Relaxed surfaces of Sc3B8Hf3NHg2Pb (P31m)

Miller indices refer to the conventional cell with roughly a = 5.5 Å, c = 27.6 Å. A slab's termination, or an adsorbate's site, needn't be the most stable one. Unless it was free, the lattice is the bulk crystal's, which may come from another functional.

A (0001) slab (24 B, 9 Hf, 6 Hg, 3 N, 3 Pb and 9 Sc atoms), relaxed in r2SCAN with the first 42 atoms held:
54
Lattice="5.4823 0 0 -2.7412 4.7478 0 0 0 40.1849" pbc="T T F"
Sc 1.828 0 13.467
Sc -0.914 1.583 13.467
Sc 1.827 3.165 13.467
B 3.657 0 15.147
B 0.913 1.581 15.147
B 2.741 1.583 15.145
B -1.828 3.167 15.147
B 0 3.165 15.145
B 0 0 15.151
Hf 1.829 0 16.893
Hf -0.915 1.584 16.893
Hf 1.827 3.164 16.893
B 0 0 18.601
B 3.654 0 18.649
B 0.914 1.583 18.649
B 2.741 1.583 18.603
B -1.827 3.165 18.649
B 0 3.165 18.603
Sc 1.828 0 20.446
Sc -0.914 1.583 20.446
Sc 1.827 3.165 20.446
N 0 0 21.704
N 2.741 1.583 21.706
N 0 3.165 21.706
Hf 3.655 0 23.037
Hf 0.914 1.583 23.037
Hf -1.827 3.165 23.037
B 1.827 0 24.749
B -0.914 1.583 24.749
B 1.827 3.165 24.749
B 0 0 24.801
B 2.741 1.583 24.801
B 0 3.165 24.801
Hf 3.655 0 26.507
Hf 0.914 1.583 26.507
Hf -1.827 3.165 26.507
B 0 0 28.264
B 1.826 0 28.253
B -0.913 1.582 28.253
B 2.741 1.583 28.262
B 0 3.165 28.262
B 1.828 3.166 28.253
Hg 0 0 7.51
Hg 2.741 1.583 8.114
Hg 0 3.165 8.114
Pb 0 0 10.76
Hg 2.741 1.583 11.052
Hg 0 3.165 11.052
Sc 3.638 0 29.934
Sc 0.922 1.597 29.934
Sc -1.819 3.15 29.934
Hg 0 0 32.24
Pb 2.741 1.583 32.709
Pb 0 3.165 32.709

A (10-10) slab (72 B, 27 Hf, 18 Hg, 9 N, 9 Pb and 27 Sc atoms), relaxed in r2SCAN:
162
Lattice="5.4823 0 0 0 27.7433 0 0 0 27.6758" pbc="T T F"
Hg 5.451 22.472 7.097
Hg 5.321 25.509 7.127
Sc 1.772 0.381 7.195
Sc 3.727 16.122 7.166
Pb 5.481 19.118 7.197
Hf 1.756 3.501 7.527
Sc 1.587 6.932 7.505
Hf 3.741 12.995 7.512
B 3.649 1.82 7.594
B 5.383 1.813 7.598
Hf 3.875 9.704 7.586
B 1.87 11.31 7.629
B 0.116 11.385 7.635
B 0.118 14.711 7.572
B 1.844 14.704 7.581
B 3.67 5.194 7.708
B 5.338 5.172 7.689
N 5.463 8.293 7.677
Hg 2.809 18.76 8.478
Hg 2.749 21.809 8.583
Pb 2.542 25.215 8.609
Sc 4.518 0.042 8.991
N 2.751 8.307 8.974
Sc 0.968 16.475 8.98
B 0.867 1.742 9.093
B 2.682 1.754 9.086
Hf 4.511 3.457 9.147
B 2.666 5.163 9.132
Sc 4.501 7.035 9.09
Hf 0.975 9.598 9.079
B 2.809 11.393 9.137
Hf 0.981 13.063 9.114
B 2.81 14.797 9.068
B 4.626 14.793 9.075
B 0.871 5.206 9.153
B 4.628 11.335 9.16
Pb 0.182 19.275 10.381
Hg 5.461 22.423 10.373
Hg 5.367 25.32 10.501
Sc 3.712 16.552 10.576
Sc 1.778 27.73 10.601
B 3.599 1.66 10.679
B 5.438 1.659 10.681
Hf 1.779 3.43 10.714
B 5.437 5.146 10.727
B 3.608 5.192 10.726
Sc 1.802 7.008 10.691
N 0.016 8.289 10.7
Hf 3.698 9.63 10.714
B 1.884 11.341 10.716
B 0.046 11.4 10.722
Hf 3.705 13.114 10.712
B 0.048 14.879 10.668
B 1.889 14.874 10.671
Pb 2.915 19.291 12.053
Hg 2.734 22.408 12.056
Hg 2.637 25.287 12.106
Sc 0.955 16.595 12.203
Sc 4.517 27.693 12.22
B 0.865 1.646 12.263
B 2.692 1.644 12.26
Hf 4.524 3.409 12.284
B 0.875 5.193 12.279
B 2.7 5.152 12.277
Sc 4.551 7.002 12.266
N 2.746 8.284 12.258
Hf 0.94 9.619 12.271
B 2.784 11.404 12.276
B 4.613 11.352 12.279
Hf 0.959 13.134 12.283
B 2.789 14.91 12.253
B 4.617 14.903 12.252
B 3.613 1.634 13.838
B 5.436 1.637 13.838
Hf 1.784 3.406 13.838
B 5.443 5.144 13.838
B 3.618 5.191 13.838
Sc 1.815 7.008 13.838
N 0.007 8.28 13.838
Hf 3.683 9.615 13.838
B 0.041 11.406 13.838
B 1.869 11.353 13.838
Hf 3.7 13.145 13.838
B 0.049 14.92 13.838
B 1.873 14.917 13.838
Sc 3.699 16.611 13.838
Hg 0.158 19.004 13.838
Hg 0.071 21.902 13.838
Pb 5.365 24.988 13.838
Sc 1.792 27.686 13.838
B 0.865 1.646 15.413
B 2.692 1.644 15.416
Hf 4.524 3.409 15.392
B 0.875 5.193 15.397
B 2.7 5.152 15.399
Sc 4.551 7.002 15.41
N 2.746 8.284 15.417
Hf 0.94 9.619 15.405
B 2.784 11.404 15.4
B 4.613 11.352 15.397
Hf 0.959 13.134 15.393
B 2.789 14.91 15.422
B 4.617 14.903 15.424
Sc 0.955 16.595 15.473
Sc 4.517 27.693 15.455
Pb 2.915 19.291 15.623
Hg 2.734 22.408 15.619
Hg 2.637 25.287 15.569
B 5.437 5.146 16.949
B 3.599 1.66 16.997
B 5.438 1.659 16.994
Hf 1.779 3.43 16.962
B 3.608 5.192 16.95
Sc 1.802 7.008 16.985
N 0.016 8.289 16.975
Hf 3.698 9.63 16.962
B 1.884 11.341 16.96
B 0.046 11.4 16.954
Hf 3.705 13.114 16.964
B 0.048 14.879 17.008
B 1.889 14.874 17.005
Sc 3.712 16.552 17.1
Sc 1.778 27.73 17.075
Hg 5.367 25.32 17.175
Pb 0.182 19.275 17.295
Hg 5.461 22.423 17.303
Hf 4.511 3.457 18.529
B 0.871 5.206 18.523
B 2.666 5.163 18.544
B 4.628 11.335 18.515
B 2.809 11.393 18.539
B 0.867 1.742 18.583
B 2.682 1.754 18.59
Sc 4.501 7.035 18.585
Hf 0.975 9.598 18.597
Hf 0.981 13.063 18.562
B 2.81 14.797 18.608
B 4.626 14.793 18.6
Sc 4.518 0.042 18.685
N 2.751 8.307 18.701
Sc 0.968 16.475 18.696
Hg 2.749 21.809 19.093
Pb 2.542 25.215 19.067
Hg 2.809 18.76 19.198
B 3.67 5.194 19.968
B 5.338 5.172 19.986
N 5.463 8.293 19.999
B 1.87 11.31 20.047
B 0.116 11.385 20.041
B 3.649 1.82 20.082
B 5.383 1.813 20.077
Hf 1.756 3.501 20.148
Hf 3.875 9.704 20.089
B 0.118 14.711 20.104
B 1.844 14.704 20.095
Sc 1.587 6.932 20.171
Hf 3.741 12.995 20.164
Sc 1.772 0.381 20.481
Sc 3.727 16.122 20.51
Pb 5.481 19.118 20.479
Hg 5.321 25.509 20.549
Hg 5.451 22.472 20.579

A (2-1-14) slab (120 B, 45 Hf, 30 Hg, 15 N, 15 Pb and 45 Sc atoms), relaxed in r2SCAN with the first 90 atoms held:
270
Lattice="9.4956 0 0 0 29.8314 0 0 0 27.8492" pbc="T T F"
B 1.583 8.849 11.631
B 4.748 8.849 11.631
B 7.913 8.849 11.631
B 3.167 28.072 12.35
B 6.329 28.072 12.35
Pb 0 23.274 12.419
B 0 28.071 12.352
B 0 8.562 12.5
B 3.165 8.562 12.5
B 6.33 8.562 12.5
Hg 3.165 23.597 12.547
Hg 6.33 23.597 12.547
Sc 0 3.84 12.599
Sc 3.165 3.84 12.599
Sc 6.331 3.84 12.599
Sc 1.583 26.174 12.582
Sc 4.748 26.173 12.583
Sc 7.913 26.174 12.582
Hf 1.583 6.586 12.701
Hf 4.748 6.586 12.701
Hf 7.913 6.586 12.701
Sc 0 14.009 12.678
Sc 3.158 14.004 12.69
Sc 6.338 14.004 12.69
Hg 4.748 16.542 12.706
B 1.583 1.791 12.771
B 4.748 1.789 12.77
B 7.913 1.791 12.771
Pb 1.583 16.902 12.848
Pb 7.913 16.902 12.848
B 1.582 12.108 12.919
B 4.748 12.109 12.918
B 7.914 12.108 12.919
B 0 1.498 13.637
B 3.165 1.497 13.638
B 6.331 1.497 13.638
B 0 11.782 13.772
B 3.165 11.781 13.772
B 6.33 11.781 13.772
Hg 4.748 19.281 13.789
Hf 1.584 29.36 13.841
Hf 4.748 29.359 13.843
Hf 7.912 29.36 13.841
N 1.583 4.676 13.911
N 4.748 4.674 13.911
N 7.913 4.676 13.911
Hf 1.583 9.813 13.977
Hf 4.748 9.813 13.977
Hf 7.913 9.813 13.977
Hg 1.583 19.87 14.021
Hg 7.913 19.87 14.021
B 3.165 27.398 14.049
B 6.33 27.398 14.049
B 0 27.404 14.051
B 0 7.842 14.18
B 3.165 7.842 14.18
B 6.33 7.842 14.18
B 1.581 27.065 14.899
B 4.748 27.064 14.902
B 7.915 27.065 14.899
B 1.583 7.555 15.049
B 4.748 7.555 15.049
B 7.913 7.555 15.049
Pb 4.748 22.267 14.969
Sc 1.583 2.833 15.148
Sc 4.748 2.833 15.148
Sc 7.913 2.833 15.148
Hg 1.583 22.59 15.096
Hg 7.913 22.59 15.096
Sc 0 25.166 15.132
Sc 3.165 25.166 15.132
Sc 6.331 25.166 15.132
Sc 1.59 12.997 15.24
Sc 4.748 13.002 15.228
Sc 7.906 12.997 15.24
B 0 0.781 15.32
B 3.165 0.783 15.32
B 6.33 0.783 15.32
Hf 0 5.579 15.25
Hf 3.165 5.578 15.251
Hf 6.331 5.578 15.251
Hg 0 15.534 15.255
Pb 3.165 15.894 15.397
Pb 6.33 15.894 15.397
B 0 11.101 15.467
B 3.166 11.101 15.469
B 6.33 11.101 15.469
B 1.583 0.49 16.187
B 4.748 0.49 16.187
B 7.913 0.49 16.187
Hg 4.748 18.16 6.743
Pb 1.597 18.79 7.183
Pb 7.899 18.79 7.183
Sc 3.159 15.687 7.286
Sc 6.336 15.687 7.286
Sc 0 15.763 7.37
Sc 0 5.692 7.597
Sc 3.165 5.693 7.597
Sc 6.331 5.693 7.597
B 1.582 3.859 7.878
B 4.748 3.859 7.878
B 7.913 3.859 7.878
B 4.748 14.147 8.015
B 1.579 14.164 8.033
B 7.917 14.164 8.033
Hg 4.748 21.033 8.041
B 0 3.481 8.553
B 3.165 3.482 8.552
B 6.33 3.482 8.552
Hg 1.657 21.849 8.605
Hg 7.839 21.849 8.605
B 0 13.776 8.72
B 3.163 13.766 8.705
B 6.333 13.766 8.705
Hf 1.583 1.528 8.791
Hf 4.748 1.534 8.792
Hf 7.913 1.528 8.791
N 1.582 6.628 8.799
N 4.748 6.627 8.798
N 7.913 6.628 8.799
Hf 1.581 11.807 8.926
Hf 4.748 11.804 8.926
Hf 7.915 11.807 8.926
B 0 29.579 9.114
B 3.167 29.597 9.115
B 6.329 29.597 9.115
B 0 10.029 9.217
B 3.164 10.03 9.218
B 6.331 10.03 9.218
Hg 1.577 24.665 9.717
Hg 7.918 24.665 9.717
Hg 0 17.625 9.766
Pb 3.143 17.892 9.839
Pb 6.352 17.892 9.839
Pb 4.748 24.47 9.788
B 1.578 29.162 9.826
B 4.748 29.162 9.827
B 7.917 29.162 9.826
B 1.582 9.597 9.925
B 4.748 9.596 9.925
B 7.913 9.597 9.925
Sc 0 27.259 10.004
Sc 3.177 27.275 9.958
Sc 6.319 27.275 9.958
Sc 1.582 4.824 10.128
Sc 4.748 4.825 10.128
Sc 7.913 4.824 10.128
Hf 0 7.605 10.053
Hf 3.165 7.606 10.052
Hf 6.33 7.606 10.052
Sc 1.581 15.067 10.204
Sc 4.748 15.069 10.164
Sc 7.914 15.067 10.204
B 0 2.766 10.257
B 3.164 2.77 10.257
B 6.331 2.77 10.257
B 0 13.114 10.395
B 3.165 13.117 10.392
B 6.331 13.117 10.392
Hg 0 20.321 11.008
B 1.583 2.481 11.101
B 4.748 2.48 11.1
B 7.913 2.481 11.101
B 1.582 12.754 11.219
B 4.748 12.755 11.216
B 7.913 12.754 11.219
Hg 3.178 20.869 11.28
Hg 6.318 20.869 11.28
Hf 0 0.538 11.369
Hf 3.165 0.542 11.366
Hf 6.331 0.542 11.366
N 0 5.729 11.361
N 3.165 5.729 11.361
N 6.331 5.729 11.361
Hf 0 10.825 11.492
Hf 3.166 10.826 11.491
Hf 6.33 10.826 11.491
B 1.583 28.398 11.497
B 4.748 28.419 11.503
B 7.912 28.398 11.497
B 1.583 10.762 16.319
B 4.748 10.779 16.325
B 7.913 10.762 16.319
Hf 0 28.347 16.314
Hf 3.163 28.349 16.314
Hf 6.332 28.349 16.314
N 0 3.643 16.453
N 3.165 3.645 16.454
N 6.33 3.645 16.454
Hf 0 8.799 16.461
Hf 3.166 8.8 16.46
Hf 6.329 8.8 16.46
Hg 0 18.244 16.567
B 1.584 26.418 16.601
B 4.748 26.419 16.601
B 7.912 26.418 16.601
B 1.583 6.861 16.727
B 4.748 6.859 16.726
B 7.913 6.861 16.727
Hg 3.133 18.834 16.809
Hg 6.362 18.834 16.809
B 0 26.053 17.423
B 3.166 26.054 17.42
B 6.33 26.054 17.42
B 0 6.578 17.583
B 3.166 6.58 17.583
B 6.33 6.58 17.583
Sc 4.748 24.109 17.646
Hf 1.582 4.582 17.738
Hf 4.748 4.583 17.738
Hf 7.914 4.582 17.738
Sc 1.576 24.114 17.651
Sc 7.919 24.114 17.651
Sc 0 1.795 17.82
Sc 3.165 1.796 17.82
Sc 6.33 1.796 17.82
Sc 0 11.913 17.844
Sc 3.157 11.921 17.832
Sc 6.339 11.921 17.832
Pb 0 21.299 17.843
B 1.582 29.558 17.849
B 4.748 29.558 17.849
B 7.914 29.558 17.849
B 1.585 10.037 18.01
B 4.748 10.032 18.003
B 7.911 10.037 18.01
Hg 3.169 21.545 17.956
Hg 6.327 21.545 17.956
Pb 1.615 14.757 18.058
Pb 7.88 14.757 18.058
Hg 4.748 14.462 18.358
B 0 29.123 18.558
B 3.166 29.122 18.562
B 6.329 29.122 18.562
B 0 9.607 18.721
B 3.162 9.618 18.719
B 6.333 9.618 18.719
Hf 1.584 27.387 18.896
Hf 4.748 27.387 18.899
Hf 7.911 27.387 18.896
Hf 1.582 7.838 19.038
Hf 4.748 7.843 19.037
Hf 7.914 7.838 19.038
N 1.583 2.74 19.094
N 4.748 2.741 19.093
N 7.913 2.74 19.094
B 0 25.43 19.12
B 3.165 25.416 19.103
B 6.331 25.416 19.103
Hg 4.748 17.378 19.246
B 0 5.892 19.279
B 3.165 5.892 19.278
B 6.33 5.892 19.278
Hg 1.614 18.125 19.672
Hg 7.882 18.125 19.672
B 1.582 25.038 19.806
B 4.748 25.048 19.798
B 7.914 25.038 19.806
B 1.583 5.553 20.015
B 4.748 5.554 20.013
B 7.913 5.553 20.015
Hf 0 3.76 20.206
Hf 3.165 3.761 20.207
Hf 6.331 3.761 20.207
Sc 0 23.52 20.544
Pb 4.748 20.628 20.604
Sc 3.189 23.526 20.556
Sc 6.307 23.526 20.556
Hg 1.586 20.961 20.804
Hg 7.91 20.961 20.804

A (11-24) slab (120 B, 45 Hf, 30 Hg, 15 N, 15 Pb and 45 Sc atoms), relaxed in r2SCAN with the first 162 atoms held:
270
Lattice="9.4956 0 0 0 29.8314 0 0 0 31.046" pbc="T T F"
B 0 14.607 11.832
B 3.165 14.607 11.832
B 6.33 14.607 11.832
Hg 3.165 29.643 11.785
Hg 6.33 29.643 11.785
Pb 0 29.319 11.912
Hf 1.583 16.53 12.055
Hf 4.748 16.53 12.054
Hf 7.913 16.53 12.055
B 0 18.489 12.262
B 3.166 18.489 12.263
B 6.33 18.489 12.263
B 0 8.214 12.393
B 3.165 8.214 12.394
B 6.331 8.214 12.394
Sc 0 2.723 12.599
Sc 3.165 2.723 12.599
Sc 6.331 2.723 12.599
Sc 1.583 10.221 12.583
Sc 4.748 10.221 12.583
Sc 7.913 10.221 12.583
B 1.583 4.62 12.832
B 4.748 4.625 12.829
B 7.913 4.62 12.832
Hg 3.165 26.923 12.86
Hg 6.33 26.923 12.86
N 0 11.727 12.97
N 3.165 11.729 12.97
N 6.33 11.729 12.97
B 1.583 18.834 13.109
B 4.748 18.835 13.109
B 7.913 18.834 13.109
Hg 0 26.333 13.092
Hf 1.583 13.303 13.33
Hf 4.748 13.303 13.33
Hf 7.913 13.303 13.33
Sc 0 20.72 13.337
Sc 3.158 20.724 13.349
Sc 6.338 20.724 13.349
B 0 15.23 13.551
B 3.165 15.23 13.551
B 6.33 15.23 13.551
B 0 4.958 13.683
B 3.167 4.957 13.68
B 6.329 4.957 13.68
Hf 1.584 6.916 13.888
Hf 4.748 6.917 13.89
Hf 7.912 6.916 13.888
Pb 3.165 23.954 14.033
Pb 6.33 23.954 14.033
B 0 8.841 14.111
B 3.165 8.843 14.11
B 6.33 8.843 14.11
Hg 0 23.594 14.175
Hg 1.583 0.819 14.334
Hg 7.913 0.819 14.334
B 1.583 15.615 14.381
B 4.748 15.615 14.381
B 7.913 15.615 14.381
Pb 4.748 0.496 14.462
Hf 0 17.537 14.604
Hf 3.165 17.537 14.604
Hf 6.33 17.537 14.604
B 1.582 19.497 14.812
B 4.748 19.496 14.811
B 7.914 19.497 14.812
B 1.583 9.222 14.943
B 4.748 9.222 14.942
B 7.913 9.222 14.943
Sc 1.583 3.73 15.148
Sc 4.748 3.731 15.148
Sc 7.913 3.73 15.148
Sc 0 11.229 15.132
Sc 3.165 11.229 15.132
Sc 6.331 11.229 15.132
B 0 5.633 15.379
B 3.165 5.627 15.381
B 6.33 5.627 15.381
Hg 1.583 27.93 15.409
Hg 7.913 27.93 15.409
N 1.583 12.736 15.519
N 4.748 12.734 15.519
N 7.913 12.736 15.519
Hg 4.748 27.341 15.642
B 0 19.842 15.658
B 3.165 19.841 15.658
B 6.33 19.841 15.658
Hf 0 14.31 15.879
Hf 3.165 14.31 15.879
Hf 6.331 14.31 15.879
Sc 1.59 21.732 15.898
Sc 4.748 21.727 15.886
Sc 7.906 21.732 15.898
B 1.583 16.238 16.1
B 4.748 16.238 16.1
B 7.913 16.238 16.1
B 1.581 5.964 16.229
B 4.748 5.966 16.232
B 7.915 5.964 16.229
Hf 0 7.925 16.44
Hf 3.164 7.924 16.437
Hf 6.332 7.924 16.437
Pb 1.583 24.962 16.582
Pb 7.913 24.962 16.582
B 4.748 9.849 16.66
B 1.583 9.851 16.659
B 7.913 9.851 16.659
Hg 4.748 24.602 16.724
Hg 3.165 1.826 16.883
Hg 6.33 1.826 16.883
B 0 16.622 16.93
B 3.165 16.622 16.93
B 6.33 16.622 16.93
Pb 0 1.503 17.011
Hf 1.583 18.545 17.153
Hf 4.748 18.545 17.153
Hf 7.913 18.545 17.153
B 0 20.504 17.36
B 3.166 20.504 17.362
B 6.33 20.504 17.362
B 0 10.229 17.492
B 3.165 10.229 17.492
B 6.331 10.229 17.492
Sc 0 4.738 17.698
Sc 3.165 4.738 17.697
Sc 6.331 4.738 17.697
Sc 1.583 12.236 17.681
Sc 4.748 12.236 17.682
Sc 7.913 12.236 17.681
B 1.583 6.635 17.93
B 4.748 6.64 17.928
B 7.913 6.635 17.93
Hg 3.165 28.938 17.958
Hg 6.33 28.938 17.958
N 0 13.742 18.069
N 3.165 13.744 18.068
N 6.33 13.744 18.068
B 1.583 20.849 18.208
B 4.748 20.85 18.207
B 7.913 20.849 18.208
Hg 0 28.349 18.191
Hf 1.583 15.318 18.429
Hf 4.748 15.318 18.428
Hf 7.913 15.318 18.429
Sc 0 22.735 18.435
Sc 3.158 22.739 18.447
Sc 6.338 22.739 18.447
B 0 17.245 18.649
B 3.165 17.245 18.649
B 6.33 17.245 18.649
B 0 6.973 18.781
B 3.167 6.972 18.778
B 6.329 6.972 18.778
Hf 1.584 8.931 18.987
Hf 4.748 8.932 18.989
Hf 7.912 8.931 18.987
Pb 3.165 25.969 19.131
Pb 6.33 25.969 19.131
B 0 10.857 19.209
B 3.165 10.858 19.208
B 6.33 10.858 19.208
Hg 0 25.609 19.274
Sc 0 1.175 7.181
Sc 3.196 1.176 7.16
Sc 6.3 1.176 7.16
B 1.584 2.667 7.903
B 4.748 2.707 7.896
B 7.911 2.667 7.903
B 0 3.041 8.615
B 3.168 3.055 8.606
B 6.327 3.055 8.606
Hg 1.573 28.797 8.614
Hg 7.923 28.797 8.614
Pb 4.748 28.628 8.697
Hf 1.583 5.01 8.825
Hf 4.748 5.019 8.832
Hf 7.913 5.01 8.825
B 0 6.78 9.161
B 3.164 6.782 9.164
B 6.332 6.782 9.164
B 1.581 7.197 9.873
B 4.748 7.201 9.874
B 7.914 7.197 9.873
Hg 1.622 26.195 10.032
Hg 7.874 26.195 10.032
Sc 1.588 1.717 10.056
Sc 4.748 1.734 10.061
Sc 7.907 1.717 10.056
Sc 0 9.233 10.093
Sc 3.165 9.233 10.093
Sc 6.331 9.233 10.093
B 0 3.664 10.289
B 3.164 3.66 10.295
B 6.331 3.66 10.295
Hg 4.748 25.408 10.257
N 1.583 10.753 10.367
N 4.748 10.752 10.367
N 7.913 10.753 10.367
Hf 0 12.273 10.838
Hf 3.165 12.272 10.837
Hf 6.33 12.272 10.837
B 1.582 3.992 11.127
B 4.748 3.995 11.129
B 7.914 3.992 11.127
B 1.583 14.116 11.127
B 4.748 14.116 11.127
B 7.913 14.116 11.127
Hg 4.748 22.444 11.322
Pb 1.59 23.224 11.309
Pb 7.905 23.224 11.309
Hf 0 5.926 11.411
Hf 3.164 5.925 11.411
Hf 6.332 5.925 11.411
B 1.582 7.86 11.565
B 4.748 7.86 11.566
B 7.914 7.86 11.565
B 1.583 17.622 19.479
B 4.748 17.622 19.479
B 7.913 17.622 19.479
Hg 1.623 2.824 19.615
Hg 7.872 2.824 19.615
Hf 0 19.534 19.642
Hf 3.166 19.535 19.642
Hf 6.33 19.535 19.642
Pb 4.748 2.181 19.746
B 1.582 11.286 19.816
B 4.748 11.287 19.816
B 7.913 11.286 19.816
B 1.582 21.469 19.91
B 4.748 21.474 19.912
B 7.913 21.469 19.91
Sc 0 13.236 20.237
Sc 3.165 13.236 20.237
Sc 6.33 13.236 20.237
N 1.583 14.762 20.679
N 4.748 14.762 20.68
N 7.913 14.762 20.679
B 0 21.791 20.752
B 3.167 21.792 20.758
B 6.329 21.792 20.758
Hg 1.59 29.8 20.784
Hg 7.905 29.8 20.784
Hf 0 16.307 20.865
Hf 3.166 16.307 20.864
Hf 6.33 16.307 20.864
Sc 1.582 23.73 20.981
Sc 4.748 23.75 20.996
Sc 7.914 23.73 20.981
Hg 4.748 29.094 21.086
B 1.583 18.223 21.242
B 4.748 18.226 21.239
B 7.912 18.223 21.242
B 0 18.643 21.927
B 3.166 18.644 21.926
B 6.33 18.644 21.926
Hf 1.581 20.46 22.202
Hf 4.748 20.465 22.207
Hf 7.915 20.46 22.202
Pb 1.638 26.713 22.228
Pb 7.858 26.713 22.228
B 0 22.405 22.441
B 3.162 22.409 22.442
B 6.333 22.409 22.442
Hg 4.748 26.545 22.594
B 1.579 22.787 23.142
B 4.748 22.799 23.145
B 7.916 22.787 23.142
Sc 0 24.319 23.854
Sc 3.149 24.29 23.877
Sc 6.347 24.29 23.877
